Relaxed structures: P63/mmc WSe2(0001) on F-43m InAs(111)A

7 cells of WSe2(0001) on 4 of InAs(111)A, with [1-540] along [10-1]; the film is strained by −1.4% and −1.4% in the plane and +1.0% along its normal. The learned potential PET-MAD placed the film on the substrate, for up to three pairs of terminations. DFT then relaxed up to 6 Å on each side of the interface, with the rest of the substrate held and the rest of the film rigid, and the same atoms of each slab alone.

The interface (28 As, 28 In, 56 Se and 28 W atoms), relaxed in r2SCAN+rVV10:
140
Lattice="8.6093 0 0 -4.3047 7.4559 0 0 0 64" pbc="T T F"
In 0.003 7.455 7.335
As 0 2.475 8.366
As 4.303 2.349 8.844
As -2.032 6.274 8.845
As 2.045 6.272 8.842
In 0.004 0.141 9.541
In -2.024 3.646 9.538
In 2.021 3.648 9.543
In 0.009 7.454 10.185
As -2.154 3.729 12.24
As 2.155 3.73 12.242
As 4.305 7.451 12.24
As 4.305 0.002 12.674
In 2.152 1.243 13.2
In 6.457 1.243 13.2
In 0 4.971 13.2
In 4.305 4.971 13.2
As 2.152 1.243 15.836
As 6.457 1.243 15.836
As 0 4.971 15.836
As 4.305 4.971 15.836
In 0 2.485 16.715
In 4.305 2.485 16.715
In -2.152 6.213 16.715
In 2.152 6.213 16.715
As 0 2.485 19.351
As 4.305 2.485 19.351
As -2.152 6.213 19.351
As 2.152 6.213 19.351
In 0 0 20.229
In 4.305 0 20.229
In -2.152 3.728 20.229
In 2.152 3.728 20.229
As 0 0 22.865
As 4.305 0 22.865
As -2.152 3.728 22.865
As 2.152 3.728 22.865
In 2.152 1.243 23.744
In 6.457 1.243 23.744
In 0 4.971 23.744
In 4.305 4.971 23.744
As 2.152 1.224 26.366
As 6.465 1.222 26.369
As -0.019 4.954 26.393
As 4.291 4.963 26.366
In 4.31 2.472 27.221
In 0.009 2.45 27.291
In -2.185 6.206 27.299
In 2.149 6.198 27.29
As 0.016 2.119 29.95
As 4.319 2.453 29.898
As 2.434 6.337 29.949
As -2.487 6.372 29.963
In -1.97 3.808 30.07
In 1.994 3.788 30.103
In -0.018 7.219 30.068
Se 1.316 0.993 33.374
Se 4.389 2.057 33.403
Se -1.161 3.13 33.39
Se 1.931 4.186 33.383
Se 4.996 5.255 33.379
Se -0.526 6.328 33.386
Se 2.547 7.4 33.384
W 3.153 0.643 35.073
W 6.229 1.706 35.079
W 0.694 2.767 35.061
W 3.775 3.835 35.071
W -1.768 4.907 35.066
W 1.319 5.972 35.063
W 4.388 7.034 35.062
Se 1.308 0.998 36.75
Se -1.146 3.133 36.749
Se 1.924 4.19 36.743
Se 5.002 5.26 36.75
Se -0.528 6.321 36.747
Se 4.385 2.062 36.76
Se 2.547 7.385 36.753
Se 3.153 0.644 40.008
Se 6.228 1.71 40.008
Se 0.693 2.775 40.008
Se 3.768 3.84 40.008
Se -1.766 4.905 40.008
Se 1.308 5.97 40.008
Se 4.383 7.035 40.008
W 1.308 1.001 41.69
W 4.382 2.066 41.69
W -1.152 3.131 41.69
W 1.922 4.196 41.69
W 4.997 5.261 41.69
W -0.537 6.326 41.69
W 2.537 7.391 41.69
Se 3.153 0.646 43.371
Se 6.228 1.711 43.371
Se 0.694 2.776 43.371
Se 3.768 3.841 43.371
Se -1.766 4.906 43.371
Se 1.309 5.971 43.371
Se 4.383 7.037 43.371
Se 1.298 1.011 46.616
Se 4.373 2.076 46.616
Se -1.161 3.141 46.616
Se 1.914 4.207 46.616
Se 4.988 5.272 46.616
Se -0.546 6.337 46.616
Se 2.528 7.402 46.616
W 3.144 0.656 48.297
W 6.219 1.721 48.297
W 0.684 2.787 48.297
W 3.759 3.852 48.297
W -1.776 4.917 48.297
W 1.299 5.982 48.297
W 4.374 7.047 48.297
Se 1.3 1.011 49.979
Se 4.375 2.076 49.979
Se -1.16 3.141 49.979
Se 1.915 4.206 49.979
Se 4.989 5.271 49.979
Se -0.545 6.336 49.979
Se 2.53 7.401 49.979
Se 3.142 0.649 53.294
Se 6.216 1.714 53.294
Se 0.682 2.779 53.294
Se 3.757 3.844 53.294
Se -1.778 4.909 53.294
Se 1.297 5.974 53.294
Se 4.372 7.04 53.294
W 1.296 1.005 54.971
W 4.371 2.07 54.971
W -1.164 3.135 54.971
W 1.911 4.201 54.971
W 4.986 5.266 54.971
W -0.549 6.331 54.971
W 2.526 7.396 54.971
Se 3.144 0.65 56.651
Se 6.219 1.715 56.651
Se 0.685 2.78 56.651
Se 3.759 3.845 56.651
Se -1.775 4.91 56.651
Se 1.3 5.976 56.651
Se 4.374 7.041 56.651

The strained slab of P63/mmc WSe2(0001) alone (56 Se and 28 W atoms), relaxed in r2SCAN+rVV10:
84
Lattice="8.6093 0 0 -4.3047 7.4559 0 0 0 38.4" pbc="T T F"
Se 1.345 0.916 7.557
Se 4.42 1.982 7.557
Se -1.115 3.047 7.557
Se 1.96 4.112 7.557
Se 5.035 5.177 7.557
Se -0.5 6.242 7.557
Se 2.575 7.307 7.557
W 3.189 0.561 9.238
W 6.264 1.627 9.238
W 0.729 2.692 9.238
W 3.804 3.757 9.238
W -1.731 4.822 9.238
W 1.344 5.887 9.238
W 4.419 6.952 9.238
Se 1.345 0.916 10.921
Se 4.42 1.981 10.921
Se -1.115 3.046 10.921
Se 1.96 4.112 10.921
Se 5.035 5.177 10.921
Se -0.5 6.242 10.921
Se 2.575 7.307 10.921
Se 3.174 0.557 14.213
Se 6.248 1.622 14.213
Se 0.714 2.687 14.213
Se 3.788 3.752 14.213
Se -1.746 4.817 14.213
Se 1.329 5.882 14.213
Se 4.403 6.947 14.213
W 1.328 0.913 15.895
W 4.403 1.978 15.895
W -1.132 3.043 15.895
W 1.943 4.108 15.895
W 5.018 5.173 15.895
W -0.517 6.238 15.895
W 2.558 7.303 15.895
Se 3.174 0.558 17.577
Se 6.249 1.623 17.577
Se 0.714 2.688 17.577
Se 3.789 3.753 17.577
Se -1.746 4.818 17.577
Se 1.329 5.883 17.577
Se 4.404 6.949 17.577
Se 1.319 0.923 20.822
Se 4.394 1.988 20.822
Se -1.141 3.054 20.822
Se 1.934 4.119 20.822
Se 5.009 5.184 20.822
Se -0.526 6.249 20.822
Se 2.549 7.314 20.822
W 3.164 0.568 22.503
W 6.239 1.633 22.503
W 0.705 2.699 22.503
W 3.779 3.764 22.503
W -1.755 4.829 22.503
W 1.32 5.894 22.503
W 4.394 6.959 22.503
Se 1.32 0.923 24.185
Se 4.395 1.988 24.185
Se -1.14 3.053 24.185
Se 1.935 4.118 24.185
Se 5.01 5.183 24.185
Se -0.525 6.248 24.185
Se 2.55 7.314 24.185
Se 3.162 0.561 27.499
Se 6.237 1.626 27.499
Se 0.702 2.691 27.499
Se 3.777 3.756 27.499
Se -1.758 4.822 27.499
Se 1.317 5.887 27.499
Se 4.392 6.952 27.499
W 1.317 0.917 29.176
W 4.391 1.983 29.176
W -1.143 3.048 29.176
W 1.932 4.113 29.176
W 5.006 5.178 29.176
W -0.528 6.243 29.176
W 2.546 7.308 29.176
Se 3.165 0.562 30.857
Se 6.24 1.627 30.857
Se 0.705 2.692 30.857
Se 3.78 3.758 30.857
Se -1.755 4.823 30.857
Se 1.32 5.888 30.857
Se 4.395 6.953 30.857

The interface (28 As, 28 In, 56 Se and 28 W atoms), relaxed in r2SCAN+rVV10:
140
Lattice="8.6093 0 0 -4.3047 7.4559 0 0 0 64" pbc="T T F"
As 4.307 2.415 7.308
As -2.089 6.244 7.307
As 2.097 6.245 7.308
In 2.574 3.971 8.485
In 6.053 3.959 8.476
In 4.309 6.977 8.476
In 0.003 7.455 8.473
As 0 0.017 11.068
As -2.137 3.715 11.072
As 2.136 3.714 11.074
As 0 7.451 11.103
In 2.167 1.229 11.956
In 6.443 1.23 11.957
In -0.002 4.984 11.957
In 4.304 4.97 11.967
As 2.152 1.243 14.592
As 6.457 1.243 14.592
As 0 4.971 14.592
As 4.305 4.971 14.592
In 0 2.485 15.471
In 4.305 2.485 15.471
In -2.152 6.213 15.471
In 2.152 6.213 15.471
As 0 2.485 18.107
As 4.305 2.485 18.107
As -2.152 6.213 18.107
As 2.152 6.213 18.107
In 0 0 18.986
In 4.305 0 18.986
In -2.152 3.728 18.986
In 2.152 3.728 18.986
As 0 0 21.622
As 4.305 0 21.622
As -2.152 3.728 21.622
As 2.152 3.728 21.622
In 2.152 1.243 22.5
In 6.457 1.243 22.5
In 0 4.971 22.5
In 4.305 4.971 22.5
As 2.152 1.243 25.136
As 6.457 1.243 25.136
As 0 4.971 25.136
As 4.305 4.971 25.136
In 4.301 2.494 25.605
In 0.004 2.503 26.123
In -2.124 6.187 26.129
In 2.133 6.186 26.12
As 4.366 2.285 28.07
As 0.058 2.471 28.871
As -2.032 5.994 28.872
As 2.134 5.971 28.855
In 4.346 7.326 29.098
In 4.375 0.131 29.614
In 6.185 3.362 29.633
In 2.569 3.335 29.655
As 4.409 2.192 31.407
Se 3.142 0.153 33.961
Se 6.206 1.206 33.969
Se 0.678 2.281 33.965
Se 3.736 3.364 34.018
Se -1.788 4.407 33.963
Se 1.293 5.467 33.966
Se 4.366 6.535 33.966
W 1.294 0.502 35.645
W -1.17 2.629 35.647
W -0.551 5.828 35.647
W 4.366 1.57 35.655
W 1.893 3.702 35.674
W 4.986 4.77 35.666
W 2.522 6.887 35.654
Se 3.134 0.145 37.33
Se 6.211 1.21 37.333
Se 0.668 2.267 37.336
Se 3.751 3.343 37.348
Se -1.776 4.404 37.333
Se 1.284 5.48 37.341
Se 4.368 6.544 37.336
Se 8.063 0.839 40.717
Se 2.528 1.904 40.717
Se 5.603 2.969 40.717
Se 0.069 4.035 40.717
Se 3.143 5.1 40.717
Se -2.391 6.165 40.717
Se 0.684 7.23 40.717
W 1.297 0.484 42.399
W 4.372 1.549 42.399
W -1.163 2.614 42.399
W 1.912 3.679 42.399
W 4.987 4.745 42.399
W -0.548 5.81 42.399
W 2.527 6.875 42.399
Se 8.062 0.84 44.08
Se 2.528 1.905 44.08
Se 5.602 2.97 44.08
Se 0.068 4.035 44.08
Se 3.142 5.101 44.08
Se -2.392 6.166 44.08
Se 0.683 7.231 44.08
Se 1.284 0.482 47.325
Se 4.358 1.547 47.325
Se -1.176 2.612 47.325
Se 1.899 3.677 47.325
Se 4.973 4.742 47.325
Se -0.561 5.807 47.325
Se 2.514 6.872 47.325
W 8.048 0.837 49.007
W 2.514 1.902 49.007
W 5.588 2.967 49.007
W 0.054 4.033 49.007
W 3.129 5.098 49.007
W -2.406 6.163 49.007
W 0.669 7.228 49.007
Se 1.285 0.482 50.688
Se 4.359 1.548 50.688
Se -1.175 2.613 50.688
Se 1.9 3.678 50.688
Se 4.974 4.743 50.688
Se -0.56 5.808 50.688
Se 2.515 6.873 50.688
Se 8.053 0.831 54.003
Se 2.519 1.897 54.003
Se 5.594 2.962 54.003
Se 0.059 4.027 54.003
Se 3.134 5.092 54.003
Se -2.401 6.157 54.003
Se 0.674 7.222 54.003
W 1.288 0.477 55.679
W 4.362 1.542 55.679
W -1.172 2.607 55.679
W 1.903 3.672 55.679
W 4.977 4.737 55.679
W -0.557 5.802 55.679
W 2.518 6.867 55.679
Se 8.054 0.834 57.36
Se 2.519 1.9 57.36
Se 5.594 2.965 57.36
Se 0.059 4.03 57.36
Se 3.134 5.095 57.36
Se -2.4 6.16 57.36
Se 0.674 7.225 57.36
